Relaxed structures from a DFT study of gaseous RuBr(CO)2; name: bromodicarbonylruthenium

They can include metastable forms and fragments. An ion may have rearranged or come apart. Learned potentials proposed many of the starting structures.

The neutral form of RuBr(CO)2 (1 Br, 2 C, 2 O and 1 Ru atoms, doublet), relaxed in ωB97X-D3(BJ):
6
pbc="F F F"
Ru 0.367 -0.664 -0.314
Br 1.913 -1.405 -1.998
C 0.14 1.146 -0.368
O 0.014 2.277 -0.422
C -0.848 -0.668 1.116
O -1.585 -0.686 1.985

The cation of RuBr(CO)2 (1 Br, 2 C, 2 O and 1 Ru atoms, charge +1, singlet), relaxed in ωB97X-D3(BJ):
6
pbc="F F F"
Ru -0.485 -0.483 -0.947
Br 1.65 -1.348 -1.026
C 0.025 1.263 -0.561
O 0.389 2.296 -0.313
C -0.743 -0.773 0.871
O -0.836 -0.955 1.976

The anion of RuBr(CO)2 (1 Br, 2 C, 2 O and 1 Ru atoms, charge -1, singlet), relaxed in ωB97X-D3(BJ):
6
pbc="F F F"
Ru 0.434 -0.449 -0.435
Br 1.836 -1.895 -1.875
C 0.038 1.283 -0.274
O -0.199 2.422 -0.198
C -0.689 -0.609 0.942
O -1.419 -0.752 1.84
